Relaxed structures from a DFT study of Cu on Si's site in SiC (F-43m)

They can include metastable forms and reference structures, such as a clean host or a free molecule. Learned potentials proposed many of the starting structures, and made any amorphous part.

A periodic cell (C128CuSi127, net moment 3 μB), relaxed in HSE06:
256
Lattice="-8.6976 8.6976 8.6976 8.6976 -8.6976 8.6976 8.6976 8.6976 -8.6976" pbc="T T T"
C 7.538 7.538 -7.538
Si 8.707 6.515 -6.515
Si 6.515 8.707 -6.515
C 7.61 5.427 -5.427
C 5.427 7.61 -5.427
Si 4.349 4.35 -4.35
Si 8.699 4.344 -4.344
Si 6.523 6.523 -4.348
Si 4.344 8.699 -4.344
C 3.262 3.263 -3.263
C 7.611 3.259 -3.259
C 11.958 3.261 -3.262
C 5.436 5.436 -3.261
C 9.785 5.435 -3.26
C 3.259 7.611 -3.259
C 7.61 7.61 -3.262
C 5.435 9.786 -3.26
C 3.261 11.958 -3.262
Si 4.352 2.176 -2.176
Si 8.698 2.173 -2.173
Si 13.046 2.174 -2.175
Si 6.524 4.349 -2.175
Si 10.872 4.348 -2.173
Si 2.176 4.352 -2.176
Si 4.349 6.524 -2.175
Si 8.698 6.523 -2.175
Si 2.173 8.698 -2.173
Si 6.523 8.698 -2.175
Si 4.348 10.872 -2.173
Si 2.174 13.046 -2.175
C 3.265 1.09 -1.09
C 7.61 1.086 -1.087
C 11.959 1.087 -1.087
C 1.089 3.265 -1.09
C 5.437 3.263 -1.088
C 9.785 3.261 -1.087
C 3.262 5.438 -1.088
C 7.611 5.436 -1.087
C 1.086 7.61 -1.087
C 5.436 7.611 -1.087
C 3.261 9.785 -1.087
C 1.087 11.96 -1.087
Cu 0 0 0
Si 4.348 0 0
Si 8.697 0 0
Si 13.047 0 0
Si 2.182 2.182 -0.009
Si 6.523 2.174 0
Si 10.872 2.174 0
Si 0 4.348 0
Si 8.697 4.349 0
Si 4.353 4.353 -0.002
Si 2.174 6.523 0
Si 6.524 6.525 -0.001
Si 0 8.698 0
Si 4.348 8.698 0
Si 2.174 10.872 0
Si 0 13.047 0
C 3.265 -1.09 1.09
C 7.61 -1.087 1.087
C 11.959 -1.087 1.087
C 5.435 1.087 1.087
C 9.785 1.086 1.087
C 14.129 1.09 1.09
C -1.09 3.265 1.09
C 3.27 3.27 1.087
C 7.61 3.261 1.087
C 11.957 3.263 1.088
C 1.087 5.435 1.087
C 5.438 5.438 1.087
C 9.784 5.436 1.087
C -1.087 7.61 1.087
C 3.261 7.61 1.087
C 7.611 7.611 1.087
C 1.086 9.785 1.087
C 5.436 9.784 1.087
C -1.087 11.96 1.087
C 3.262 11.957 1.088
C 1.089 14.13 1.09
C 1.159 1.159 1.16
Si 4.352 -2.177 2.176
Si 8.698 -2.173 2.173
Si 13.046 -2.175 2.175
Si 2.182 -0.009 2.182
Si 6.523 0 2.174
Si 10.872 0 2.174
Si -0.01 2.182 2.182
Si 4.349 2.174 2.175
Si 8.697 2.173 2.173
Si 13.043 2.176 2.176
Si 2.174 4.349 2.175
Si 6.523 4.348 2.173
Si 10.871 4.349 2.175
Si -2.177 4.352 2.176
Si -0.001 6.523 2.174
Si 4.348 6.523 2.173
Si 8.697 6.523 2.175
Si -2.173 8.698 2.173
Si 2.173 8.697 2.173
Si 6.523 8.697 2.175
Si 0 10.872 2.174
Si 4.349 10.871 2.175
Si -2.175 13.046 2.174
Si 2.176 13.043 2.176
C 3.262 -3.263 3.263
C 7.611 -3.259 3.259
C 11.958 -3.262 3.262
C 1.089 -1.09 3.266
C 5.437 -1.088 3.263
C 9.785 -1.087 3.261
C -1.09 1.09 3.266
C 3.27 1.087 3.27
C 7.61 1.086 3.261
C 11.957 1.088 3.263
C -3.263 3.263 3.263
C 1.087 3.27 3.27
C 5.436 3.261 3.262
C 9.784 3.259 3.259
C -1.088 5.438 3.263
C 3.261 5.437 3.262
C 7.609 5.435 3.26
C -3.259 7.611 3.259
C 1.086 7.61 3.261
C 5.435 7.609 3.26
C -1.087 9.785 3.261
C 3.259 9.784 3.259
C -3.262 11.958 3.262
C 1.088 11.957 3.263
Si 4.349 -4.35 4.35
Si 8.699 -4.344 4.344
Si 6.524 -2.175 4.349
Si 10.872 -2.173 4.349
Si 0 0 4.348
Si 8.697 0 4.349
Si 2.174 2.174 4.349
Si 6.523 2.173 4.349
Si 10.871 2.174 4.349
Si -4.35 4.349 4.35
Si 4.348 4.348 4.348
Si 8.695 4.344 4.344
Si -2.175 6.524 4.349
Si 2.173 6.523 4.349
Si 6.521 6.521 4.346
Si -4.345 8.699 4.344
Si 0 8.697 4.349
Si 4.344 8.695 4.344
Si -2.174 10.872 4.348
Si 2.174 10.871 4.349
Si 2.176 -2.177 4.352
Si 4.353 -0.002 4.353
Si -2.177 2.176 4.352
Si -0.002 4.353 4.353
C 7.61 -5.427 5.427
C 5.436 -3.261 5.436
C 9.785 -3.26 5.435
C 3.262 -1.088 5.438
C 7.611 -1.088 5.437
C 1.087 1.087 5.435
C 5.438 1.086 5.438
C 9.784 1.087 5.437
C -1.088 3.263 5.438
C 3.261 3.261 5.437
C 7.609 3.26 5.435
C -3.261 5.436 5.436
C 1.086 5.438 5.438
C 5.435 5.435 5.435
C 9.785 5.427 5.427
C -5.428 7.61 5.427
C -1.088 7.611 5.437
C 3.26 7.609 5.435
C 7.608 7.608 5.432
C -3.26 9.786 5.435
C 1.087 9.784 5.436
C 5.427 9.785 5.427
Si 8.707 -6.515 6.515
Si 6.523 -4.348 6.523
Si 4.349 -2.175 6.524
Si 8.698 -2.175 6.523
Si 2.174 0 6.523
Si 6.524 -0.001 6.525
Si -0.001 2.174 6.523
Si 4.348 2.173 6.523
Si 8.697 2.175 6.523
Si -2.175 4.349 6.524
Si 2.173 4.348 6.523
Si 6.521 4.346 6.521
Si -4.349 6.523 6.523
Si -0.001 6.525 6.525
Si 4.345 6.521 6.521
Si 8.688 6.515 6.515
Si -6.516 8.707 6.515
Si -2.175 8.698 6.523
Si 2.174 8.697 6.523
Si 6.515 8.688 6.515
C 7.538 -7.538 7.538
C -7.538 7.538 7.538
C 5.427 -5.427 7.61
C 3.259 -3.259 7.611
C 7.61 -3.262 7.611
C 1.086 -1.087 7.61
C 5.436 -1.088 7.611
C -1.087 1.086 7.61
C 3.261 1.086 7.61
C 7.611 1.087 7.611
C -3.259 3.259 7.611
C 1.086 3.261 7.61
C 5.435 3.26 7.61
C -5.428 5.427 7.61
C -1.088 5.436 7.611
C 3.26 5.435 7.61
C 7.608 5.432 7.608
C -3.263 7.611 7.611
C 1.087 7.611 7.611
C 5.432 7.608 7.608
Si 6.515 -6.515 8.707
Si 4.344 -4.344 8.7
Si 2.173 -2.173 8.698
Si 6.523 -2.175 8.698
Si 0 0 8.698
Si 4.348 0 8.698
Si -2.173 2.173 8.698
Si 2.173 2.173 8.697
Si 6.523 2.175 8.697
Si -4.345 4.344 8.7
Si 0 4.349 8.698
Si 4.344 4.344 8.696
Si -6.516 6.515 8.707
Si -2.175 6.523 8.698
Si 2.174 6.523 8.697
Si 6.515 6.515 8.688
C 5.435 -3.26 9.786
C 3.261 -1.087 9.785
C 1.086 1.086 9.785
C 5.436 1.087 9.784
C -1.087 3.261 9.785
C 3.259 3.259 9.784
C -3.26 5.435 9.786
C 1.087 5.436 9.784
C 5.427 5.427 9.785
Si 4.348 -2.173 10.872
Si 2.174 0 10.872
Si 0 2.174 10.872
Si 4.349 2.174 10.871
Si -2.174 4.348 10.872
Si 2.174 4.349 10.871
C 3.261 -3.262 11.959
C 1.087 -1.087 11.96
C -1.087 1.087 11.96
C 3.262 1.088 11.958
C -3.262 3.261 11.959
C 1.088 3.263 11.958
Si 2.174 -2.175 13.046
Si 0 0 13.047
Si -2.175 2.174 13.046
Si 2.176 2.176 13.043
C 1.089 1.09 14.13

A periodic cell (C128CuSi127, charge -1), relaxed in r2SCAN:
256
Lattice="-8.7134 8.7134 8.7134 8.7134 -8.7134 8.7134 8.7134 8.7134 -8.7134" pbc="T T T"
C 7.569 7.57 -7.521
Si 8.709 6.542 -6.519
Si 6.542 8.709 -6.519
C 7.626 5.431 -5.425
C 5.431 7.626 -5.424
Si 4.355 4.356 -4.355
Si 6.533 6.533 -4.353
Si 8.713 4.351 -4.348
Si 4.351 8.713 -4.348
C 7.624 3.261 -3.26
C 11.981 3.267 -3.268
C 5.443 5.443 -3.262
C 9.804 5.442 -3.26
C 3.261 7.624 -3.26
C 7.623 7.623 -3.261
C 5.442 9.804 -3.26
C 3.267 11.981 -3.268
Si 8.713 2.174 -2.175
Si 6.532 4.353 -2.176
Si 10.893 4.354 -2.176
Si 4.352 6.532 -2.176
Si 8.713 6.533 -2.176
Si 2.174 8.713 -2.175
Si 6.533 8.713 -2.176
Si 4.354 10.894 -2.176
C 7.622 1.087 -1.088
C 5.442 3.264 -1.089
C 9.804 3.264 -1.087
C 3.264 5.442 -1.089
C 7.623 5.443 -1.087
C 1.086 7.623 -1.088
C 5.443 7.623 -1.087
C 3.264 9.804 -1.087
Cu 0 0 -0.001
Si 4.343 0 0
Si 8.713 0 0
Si 13.083 0 0
Si 2.157 2.157 0.007
Si 6.53 2.175 0
Si 10.896 2.175 0
Si 0 4.343 0
Si 4.352 4.352 0.001
Si 8.713 4.353 0
Si 2.175 6.53 0
Si 6.533 6.533 0
Si 0 8.713 0
Si 4.353 8.713 0
Si 2.175 10.897 0
Si 0 13.083 0
C 3.259 -1.086 1.093
C 7.622 -1.087 1.088
C 11.985 -1.088 1.089
C 5.441 1.088 1.089
C 9.804 1.087 1.088
C 14.167 1.085 1.093
C -1.086 3.26 1.093
C 3.267 3.268 1.091
C 7.622 3.264 1.087
C 11.984 3.264 1.089
C 1.087 5.441 1.089
C 5.444 5.444 1.087
C 9.803 5.443 1.087
C -1.087 7.623 1.088
C 3.264 7.622 1.087
C 7.623 7.623 1.087
C 1.086 9.804 1.088
C 5.443 9.803 1.087
C -1.088 11.986 1.089
C 3.264 11.984 1.089
C 1.085 14.167 1.093
C 1.144 1.144 1.193
Si 4.348 -2.174 2.176
Si 8.713 -2.174 2.175
Si 13.076 -2.175 2.183
Si 2.171 0.003 2.194
Si 6.53 0 2.178
Si 10.896 0 2.178
Si 0.003 2.171 2.195
Si 4.351 2.175 2.182
Si 8.713 2.174 2.175
Si 13.078 2.173 2.176
Si -2.174 4.349 2.176
Si 2.175 4.351 2.183
Si 6.533 4.354 2.176
Si 10.894 4.353 2.176
Si 0 6.531 2.178
Si 4.354 6.533 2.176
Si 8.714 6.533 2.176
Si -2.175 8.713 2.175
Si 2.174 8.713 2.175
Si 6.533 8.714 2.176
Si -0.001 10.896 2.178
Si 4.352 10.895 2.176
Si -2.175 13.076 2.183
Si 2.173 13.078 2.176
C 3.266 -3.266 3.27
C 7.624 -3.261 3.26
C 11.981 -3.267 3.268
C 1.092 -1.093 3.288
C 5.445 -1.089 3.269
C 9.803 -1.088 3.267
C -1.093 1.093 3.288
C 3.281 1.087 3.289
C 7.623 1.088 3.267
C 11.982 1.089 3.269
C -3.266 3.266 3.27
C 1.087 3.282 3.289
C 5.446 3.267 3.268
C 9.802 3.261 3.26
C -1.09 5.445 3.269
C 3.267 5.446 3.268
C 7.622 5.442 3.26
C -3.261 7.624 3.26
C 1.088 7.623 3.267
C 5.442 7.623 3.26
C -1.088 9.804 3.267
C 3.261 9.802 3.26
C -3.267 11.981 3.268
C 1.089 11.982 3.269
Si 8.714 4.351 4.348
Si 6.535 6.535 4.35
Si 4.351 8.714 4.348
Si 4.355 -4.356 4.355
Si 2.178 -2.178 4.364
Si 6.534 -2.178 4.355
Si 10.892 -2.179 4.358
Si 0 0 4.362
Si 4.362 0 4.365
Si 8.713 0 4.357
Si -2.179 2.178 4.364
Si 2.18 2.18 4.361
Si 6.535 2.179 4.358
Si 10.892 2.178 4.355
Si -4.356 4.356 4.355
Si 0 4.362 4.366
Si 4.357 4.358 4.358
Si -2.179 6.534 4.355
Si 2.179 6.535 4.358
Si 0 8.713 4.357
Si -2.179 10.892 4.358
Si 2.178 10.892 4.355
C 5.446 -3.267 5.445
C 9.803 -3.268 5.444
C 7.625 -1.09 5.446
C 9.801 1.09 5.446
C 7.624 3.268 5.444
C -3.268 5.446 5.445
C 5.447 5.447 5.444
C 9.801 5.431 5.424
C -1.091 7.625 5.446
C 3.268 7.624 5.444
C 7.621 7.621 5.426
C -3.269 9.803 5.444
C 1.09 9.802 5.446
C 5.431 9.801 5.425
C 3.271 -1.091 5.453
C 1.09 1.091 5.452
C 5.452 1.089 5.453
C -1.091 3.271 5.453
C 3.27 3.27 5.451
C 1.089 5.452 5.453
Si 6.538 -4.362 6.531
Si 10.887 -4.365 6.537
Si 4.359 -2.18 6.537
Si 8.713 -2.183 6.535
Si 2.18 0 6.537
Si 6.539 0 6.538
Si 0 2.18 6.537
Si 4.361 2.181 6.538
Si 8.714 2.183 6.535
Si -2.181 4.359 6.537
Si 2.181 4.361 6.538
Si 6.54 4.365 6.537
Si 10.889 4.362 6.531
Si -4.363 6.538 6.531
Si 0 6.539 6.538
Si 4.365 6.54 6.537
Si 8.718 6.542 6.519
Si -2.183 8.713 6.535
Si 2.182 8.714 6.535
Si 6.542 8.718 6.519
Si -4.365 10.887 6.537
Si 4.362 10.889 6.531
C 9.798 -5.454 7.62
C 5.445 -5.445 7.623
C 3.269 -3.269 7.626
C 7.625 -3.272 7.624
C 1.09 -1.09 7.626
C 5.449 -1.091 7.626
C -1.09 1.09 7.626
C 3.27 1.09 7.626
C 7.627 1.091 7.625
C -3.269 3.269 7.626
C 1.09 3.27 7.626
C 5.449 3.271 7.625
C 9.801 3.272 7.624
C -5.445 5.445 7.623
C -1.091 5.45 7.626
C 3.271 5.449 7.624
C 7.628 5.454 7.62
C -3.272 7.626 7.624
C 1.09 7.627 7.625
C 5.453 7.628 7.62
C -5.454 9.799 7.62
C 3.272 9.801 7.624
Si 6.556 -6.556 8.706
Si 4.361 -4.361 8.712
Si 2.18 -2.18 8.713
Si 6.538 -2.183 8.713
Si 0 0 8.713
Si 4.36 0 8.713
Si -2.18 2.18 8.713
Si 2.18 2.18 8.713
Si 6.538 2.183 8.714
Si -4.361 4.361 8.712
Si 0 4.36 8.713
Si 4.361 4.361 8.715
Si -2.184 6.538 8.713
Si 2.183 6.538 8.714
Si -6.556 6.556 8.706
Si 6.556 6.556 8.721
C 5.449 -3.271 9.802
C 3.27 -1.09 9.801
C 1.09 1.09 9.801
C 5.449 1.091 9.801
C -1.09 3.27 9.801
C 3.269 3.269 9.8
C -3.271 5.449 9.802
C 1.091 5.45 9.801
C 5.445 5.446 9.804
Si 4.361 -2.181 10.889
Si 2.18 -0.001 10.89
Si -0.001 2.18 10.89
Si 4.359 2.18 10.89
Si -2.181 4.361 10.889
Si 2.18 4.359 10.89
C 3.27 -3.271 11.975
C 1.09 -1.091 11.974
C -1.091 1.091 11.974
C 3.271 1.091 11.974
C -3.271 3.27 11.976
C 1.091 3.271 11.974
Si 2.18 -2.18 13.066
Si 0 0 13.065
Si 4.362 -0.001 13.061
Si -2.181 2.18 13.066
Si 2.178 2.178 13.063
Si -0.001 4.362 13.061
C 3.282 -1.088 14.138
C 1.092 1.093 14.139
C -1.088 3.282 14.138
C 3.266 3.266 14.157
Si 2.171 -0.005 15.232
Si -0.005 2.171 15.232
C 1.145 -1.145 16.235
C -1.145 1.145 16.235

A periodic cell (C128CuSi127, charge -1), relaxed in HSE06:
256
Lattice="-8.6976 8.6976 8.6976 8.6976 -8.6976 8.6976 8.6976 8.6976 -8.6976" pbc="T T T"
C 7.555 7.556 -7.5
Si 8.694 6.528 -6.502
Si 6.528 8.695 -6.502
C 7.612 5.421 -5.412
C 5.42 7.612 -5.412
Si 4.348 4.348 -4.347
Si 8.697 4.343 -4.338
Si 6.521 6.521 -4.343
Si 4.342 8.698 -4.338
C 7.61 3.255 -3.253
C 11.959 3.261 -3.262
C 5.432 5.433 -3.255
C 9.786 5.431 -3.253
C 3.254 7.611 -3.253
C 7.608 7.609 -3.253
C 5.431 9.787 -3.253
C 3.26 11.96 -3.262
Si 8.697 2.17 -2.171
Si 6.52 4.344 -2.171
Si 10.875 4.345 -2.171
Si 4.344 6.52 -2.171
Si 8.697 6.521 -2.171
Si 2.169 8.698 -2.171
Si 6.52 8.697 -2.171
Si 4.345 10.875 -2.171
C 7.608 1.084 -1.086
C 5.431 3.258 -1.087
C 9.786 3.257 -1.085
C 3.257 5.432 -1.087
C 7.609 5.433 -1.085
C 5.432 7.609 -1.085
C 3.256 9.787 -1.085
Cu -0.001 -0.001 0
Si 4.334 0 0
Si 8.697 0 0
Si 13.06 0 0
Si 2.152 2.153 0.009
Si 6.517 2.171 0
Si 10.877 2.17 0
Si 0 4.335 0
Si 4.343 4.343 0.002
Si 8.697 4.345 0
Si 2.17 6.518 0
Si 6.521 6.521 0
Si 0 8.698 0
Si 4.344 8.698 0
Si 2.17 10.878 0
Si -0.001 13.061 0
C 3.252 -1.083 1.092
C 7.608 -1.084 1.086
C 11.964 -1.085 1.088
C 5.43 1.086 1.088
C 9.786 1.084 1.086
C 14.142 1.083 1.092
C -1.084 3.252 1.092
C 3.26 3.261 1.089
C 7.608 3.257 1.085
C 11.963 3.258 1.087
C 1.085 5.431 1.088
C 5.433 5.434 1.085
C 9.786 5.433 1.085
C -1.085 7.609 1.086
C 3.257 7.609 1.085
C 7.609 7.61 1.085
C 1.084 9.787 1.086
C 5.432 9.786 1.085
C -1.086 11.965 1.088
C 3.257 11.964 1.087
C 1.083 14.143 1.092
C 1.141 1.142 1.197
Si 4.34 -2.169 2.173
Si 8.697 -2.17 2.171
Si 13.052 -2.171 2.179
Si 2.169 0.003 2.196
Si 6.518 0 2.174
Si 10.876 0 2.175
Si 0.002 2.17 2.196
Si 4.342 2.171 2.179
Si 8.697 2.17 2.171
Si 13.055 2.169 2.173
Si -2.17 4.34 2.173
Si 2.17 4.342 2.179
Si 6.52 4.346 2.172
Si 10.875 4.344 2.171
Si 0 6.518 2.174
Si 4.345 6.521 2.172
Si 8.697 6.521 2.172
Si -2.17 8.698 2.171
Si 2.169 8.698 2.171
Si 6.52 8.698 2.172
Si -0.001 10.877 2.175
Si 4.344 10.875 2.171
Si -2.171 13.053 2.179
Si 2.169 13.055 2.173
C 3.26 -3.26 3.265
C 7.61 -3.254 3.254
C 11.959 -3.261 3.262
C 1.091 -1.091 3.286
C 5.434 -1.087 3.263
C 9.786 -1.086 3.262
C -1.092 1.092 3.286
C 3.277 1.086 3.286
C 7.609 1.086 3.261
C 11.96 1.088 3.264
C -3.261 3.261 3.265
C 1.085 3.277 3.286
C 5.435 3.261 3.262
C 9.784 3.255 3.254
C -1.088 5.435 3.263
C 3.26 5.436 3.262
C 7.608 5.431 3.253
C -3.255 7.61 3.254
C 1.086 7.609 3.261
C 5.431 7.609 3.253
C -1.087 9.786 3.261
C 3.254 9.785 3.253
C -3.261 11.96 3.262
C 1.087 11.961 3.264
Si 4.348 -4.348 4.348
Si 6.522 -2.175 4.347
Si 8.697 0 4.349
Si 10.872 2.175 4.347
Si -4.349 4.348 4.348
Si 8.697 4.343 4.339
Si -2.175 6.523 4.347
Si 6.522 6.522 4.34
Si 0 8.698 4.349
Si 4.342 8.698 4.338
Si 2.174 10.873 4.347
Si 2.175 -2.176 4.358
Si 10.872 -2.175 4.351
Si 0 0 4.357
Si 4.355 0 4.36
Si -2.176 2.176 4.358
Si 2.176 2.177 4.354
Si 6.523 2.175 4.351
Si 4.349 4.35 4.35
Si 0 4.355 4.36
Si 2.175 6.523 4.351
Si -2.176 10.872 4.351
C 5.437 -3.262 5.436
C 9.785 -3.263 5.434
C 3.266 -1.089 5.445
C 7.611 -1.089 5.437
C 1.088 1.089 5.444
C 5.443 1.087 5.445
C 9.783 1.089 5.437
C -1.09 3.267 5.445
C 3.264 3.265 5.442
C 7.61 3.263 5.435
C -3.263 5.437 5.436
C 1.087 5.443 5.445
C 5.437 5.437 5.433
C 9.782 5.421 5.413
C -1.089 7.612 5.437
C 3.262 7.61 5.435
C 7.606 7.606 5.412
C -3.263 9.785 5.434
C 1.088 9.784 5.437
C 5.42 9.783 5.412
Si 6.527 -4.355 6.519
Si 10.867 -4.357 6.525
Si 4.352 -2.177 6.527
Si 8.697 -2.179 6.523
Si 2.176 0 6.526
Si 6.527 0 6.527
Si 0 2.177 6.526
Si 4.353 2.178 6.527
Si 8.697 2.179 6.524
Si -2.178 4.352 6.526
Si 2.177 4.354 6.527
Si 6.528 4.358 6.525
Si 10.868 4.356 6.519
Si -4.356 6.527 6.519
Si -0.001 6.528 6.527
Si 4.357 6.528 6.525
Si 8.7 6.528 6.502
Si -2.18 8.698 6.523
Si 2.179 8.698 6.524
Si 6.528 8.7 6.502
Si -4.358 10.867 6.525
Si 4.355 10.868 6.519
C 5.437 -5.437 7.609
C 9.781 -5.445 7.606
C 3.264 -3.264 7.613
C 7.612 -3.267 7.61
C 1.088 -1.088 7.613
C 5.44 -1.089 7.613
C 9.781 -1.089 7.612
C -1.089 1.088 7.613
C 3.265 1.088 7.613
C 7.613 1.089 7.612
C -3.265 3.264 7.613
C 1.088 3.265 7.613
C 5.44 3.266 7.611
C 9.782 3.267 7.61
C -5.438 5.438 7.609
C -1.09 5.441 7.613
C 3.265 5.44 7.611
C 7.614 5.445 7.606
C -3.268 7.613 7.61
C 1.089 7.614 7.612
C 5.445 7.614 7.606
C -5.446 9.781 7.606
C 3.267 9.783 7.61
Si 6.545 -6.546 8.689
Si 4.354 -4.355 8.696
Si 2.176 -2.177 8.698
Si 6.527 -2.18 8.698
Si -0.001 0 8.698
Si 4.352 0 8.698
Si -2.177 2.177 8.698
Si 2.176 2.177 8.698
Si 6.527 2.18 8.698
Si -4.355 4.355 8.696
Si -0.001 4.353 8.698
Si 4.354 4.355 8.699
Si -6.546 6.546 8.689
Si -2.181 6.527 8.698
Si 2.179 6.527 8.698
Si 6.544 6.545 8.707
C 5.44 -3.266 9.785
C 3.265 -1.088 9.783
C 1.088 1.088 9.783
C 5.44 1.089 9.783
C -1.089 3.265 9.783
C 3.264 3.264 9.782
C -3.266 5.44 9.785
C 1.089 5.441 9.783
C 5.436 5.437 9.787
Si 4.353 -2.178 10.869
Si 2.176 0 10.869
Si -0.001 2.177 10.869
Si 4.352 2.177 10.869
Si -2.178 4.354 10.869
Si 2.177 4.352 10.869
C 3.264 -3.265 11.953
C 1.088 -1.089 11.951
C -1.09 1.089 11.951
C 3.266 1.089 11.951
C -3.265 3.265 11.953
C 1.089 3.266 11.951
Si 2.176 -2.176 13.041
Si -0.001 0 13.038
Si 4.355 0 13.036
Si -2.177 2.176 13.041
Si 2.175 2.176 13.037
Si -0.001 4.355 13.036
C 3.276 -1.085 14.11
C 1.091 1.091 14.11
C -1.086 3.277 14.11
C 3.26 3.26 14.131
Si 2.169 -0.003 15.2
Si -0.003 2.169 15.2
C 1.141 -1.141 16.199
C -1.141 1.141 16.199
